Relaxed structures: ScSeCl

Sheets with different numbers of (001) layers were taken from layered ScSeCl, stacked as in the bulk. Indices refer to the conventional cell of the ordered crystal (Pmmn). Each sheet stands free in vacuum, and its atoms and in-plane lattice relaxed.

ScSeCl (Pmmn), relaxed in rVV10 (our DFT code):
{"group": "Pmmn", "origin": 2, "cell": {"a": 3.774, "b": 5.402, "c": 7.37}, "sites": [["Cl", "2b", 0.25, 0.75, 0.3743], ["Sc", "2a", 0.25, 0.25, 0.8532], ["Se", "2b", 0.25, 0.75, 0.8793]]}

A sheet of ScSeCl (Pmmn), 1 layer, relaxed in HSE06+D3 (VASP):
6
Lattice="5.3527 0 0 0 3.7457 0 0 0 18.5173" pbc="T T F"
Cl 0 1.873 6.504
Sc 0 0 8.172
Se 2.676 0 8.406
Se 0 1.873 10.112
Sc 2.676 1.873 10.345
Cl 2.676 0 12.013

A sheet of ScSeCl (Pmmn), 1 layer, relaxed in rVV10 (our DFT code):
6
Lattice="5.4026 0 0 0 3.7711 0 0 0 18.5173" pbc="T T F"
Cl 0 1.886 6.501
Sc 0 0 8.177
Se 2.701 0 8.365
Se 0 1.886 10.152
Sc 2.701 1.886 10.34
Cl 2.701 0 12.017

A sheet of ScSeCl (Pmmn), 1 layer, relaxed in r2SCAN+D3(BJ) (our DFT code):
6
Lattice="5.3483 0 0 0 3.7394 0 0 0 18.5173" pbc="T T F"
Cl 0 1.87 6.52
Sc 0 0 8.188
Se 2.674 0 8.385
Se 0 1.87 10.132
Sc 2.674 1.87 10.33
Cl 2.674 0 11.997

A sheet of ScSeCl (Pmmn), 2 layers, relaxed in HSE06+D3 (VASP):
12
Lattice="5.3527 0 0 0 3.7468 0 0 0 25.8898" pbc="T T F"
Cl 0 1.873 6.376
Sc 0 0 8.043
Se 2.676 0 8.274
Se 0 1.873 9.982
Sc 2.676 1.873 10.212
Cl 2.676 0 11.874
Cl 0 1.873 14.016
Sc 0 0 15.678
Se 2.676 0 15.908
Se 0 1.873 17.616
Sc 2.676 1.873 17.847
Cl 2.676 0 19.514

A sheet of ScSeCl (Pmmn), 2 layers, relaxed in rVV10 (our DFT code):
12
Lattice="5.4024 0 0 0 3.7726 0 0 0 25.8898" pbc="T T F"
Cl 0 1.886 6.497
Sc 0 0 8.174
Se 2.701 0 8.365
Se 0 1.886 10.148
Sc 2.701 1.886 10.337
Cl 2.701 0 12.014
Cl 0 1.886 13.876
Sc 0 0 15.553
Se 2.701 0 15.742
Se 0 1.886 17.525
Sc 2.701 1.886 17.716
Cl 2.701 0 19.393

A sheet of ScSeCl (Pmmn), 2 layers, relaxed in r2SCAN+D3(BJ) (our DFT code):
12
Lattice="5.3462 0 0 0 3.7398 0 0 0 25.8898" pbc="T T F"
Cl 0 1.87 6.509
Sc 0 0 8.177
Se 2.673 0 8.375
Se 0 1.87 10.12
Sc 2.673 1.87 10.317
Cl 2.673 0 11.98
Cl 0 1.87 13.909
Sc 0 0 15.573
Se 2.673 0 15.77
Se 0 1.87 17.515
Sc 2.673 1.87 17.713
Cl 2.673 0 19.381

A sheet of ScSeCl (Pmmn), 3 layers, relaxed in HSE06+D3 (VASP):
18
Lattice="5.3527 0 0 0 3.7473 0 0 0 33.2624" pbc="T T F"
Cl 0 1.874 6.249
Sc 0 0 7.917
Se 2.676 0 8.148
Se 0 1.874 9.856
Sc 2.676 1.874 10.086
Cl 2.676 0 11.748
Cl 0 1.874 13.888
Sc 0 0 15.55
Se 2.676 0 15.775
Se 0 1.874 17.487
Sc 2.676 1.874 17.712
Cl 2.676 0 19.374
Cl 0 1.874 21.515
Sc 0 0 23.177
Se 2.676 0 23.407
Se 0 1.874 25.114
Sc 2.676 1.874 25.345
Cl 2.676 0 27.013

A sheet of ScSeCl (Pmmn), 3 layers, relaxed in rVV10 (our DFT code):
18
Lattice="5.4024 0 0 0 3.7734 0 0 0 33.2624" pbc="T T F"
Cl 0 1.887 6.504
Sc 0 0 8.181
Se 2.701 0 8.372
Se 0 1.887 10.154
Sc 2.701 1.887 10.344
Cl 2.701 0 12.02
Cl 0 1.887 13.874
Sc 0 0 15.55
Se 2.701 0 15.741
Se 0 1.887 17.521
Sc 2.701 1.887 17.712
Cl 2.701 0 19.389
Cl 0 1.887 21.242
Sc 0 0 22.918
Se 2.701 0 23.108
Se 0 1.887 24.89
Sc 2.701 1.887 25.081
Cl 2.701 0 26.758

A sheet of ScSeCl (Pmmn), 3 layers, relaxed in r2SCAN+D3(BJ) (our DFT code):
18
Lattice="5.3454 0 0 0 3.7398 0 0 0 33.2624" pbc="T T F"
Cl 0 1.87 6.504
Sc 0 0 8.172
Se 2.673 0 8.372
Se 0 1.87 10.115
Sc 2.673 1.87 10.314
Cl 2.673 0 11.977
Cl 0 1.87 13.899
Sc 0 0 15.563
Se 2.673 0 15.759
Se 0 1.87 17.503
Sc 2.673 1.87 17.7
Cl 2.673 0 19.364
Cl 0 1.87 21.285
Sc 0 0 22.949
Se 2.673 0 23.147
Se 0 1.87 24.89
Sc 2.673 1.87 25.09
Cl 2.673 0 26.758
